Relaxed crystal structures

Li3TlP (P-3m1), relaxed in r2SCAN:
{"group": "P-3m1", "cell": {"a": 4.155, "c": 12.51}, "sites": [["Li", "2c", 0, 0, 0.1542], ["P", "2d", "1/3", "2/3", 0.152], ["Li", "2d", "2/3", "1/3", 0.0528], ["Li", "2d", "2/3", "1/3", 0.2523], ["Tl", "2d", "1/3", "2/3", 0.4114]]}

Li3TlSi (R3m), relaxed in r2SCAN:
{"group": "R3m", "cell": {"a": 4.577, "c": 14.11}, "sites": [["Li", "3a", 0, 0, 0], ["Tl", "3a", 0, 0, 0.211], ["Li", "3a", 0, 0, 0.4096], ["Li", "3a", 0, 0, 0.6034], ["Si", "3a", 0, 0, 0.7884]]}

Li2IrTl (F-43m), relaxed in r2SCAN:
{"group": "F-43m", "cell": {"a": 6.342}, "sites": [["Tl", "4a", 0, 0, 0], ["Li", "4b", 0.5, 0.5, 0.5], ["Ir", "4c", 0.25, 0.25, 0.25], ["Li", "4d", 0.75, 0.75, 0.75]]}

Li4Tl (I4/m), relaxed in r2SCAN:
{"group": "I4/m", "cell": {"a": 6.596, "c": 4.292}, "sites": [["Tl", "2a", 0, 0, 0], ["Li", "8h", 0.2105, 0.3947, 0]]}

Li6Tl2P (P-3m1), relaxed in r2SCAN:
{"group": "P-3m1", "cell": {"a": 4.55, "c": 8.503}, "sites": [["P", "1a", 0, 0, 0], ["Li", "2d", "1/3", "2/3", 0.085], ["Li", "2d", "2/3", "1/3", 0.2292], ["Li", "2c", 0, 0, 0.3061], ["Tl", "2d", "1/3", "2/3", 0.4155]]}

Li6Tl2Si (Cmmm), relaxed in r2SCAN:
{"group": "Cmmm", "cell": {"a": 4.661, "b": 16.179, "c": 4.582}, "sites": [["Li", "4i", 0, 0.1796, 0], ["Li", "4i", 0, 0.4224, 0], ["Li", "4j", 0, 0.0791, 0.5], ["Tl", "4j", 0, 0.3083, 0.5], ["Si", "2a", 0, 0, 0]]}

Li6Tl2P (Cmmm), relaxed in r2SCAN:
{"group": "Cmmm", "cell": {"a": 4.279, "b": 18.291, "c": 4.199}, "sites": [["Li", "4i", 0, 0.1853, 0], ["Li", "4i", 0, 0.4309, 0], ["Li", "4j", 0, 0.0699, 0.5], ["Tl", "4j", 0, 0.3128, 0.5], ["P", "2a", 0, 0, 0]]}
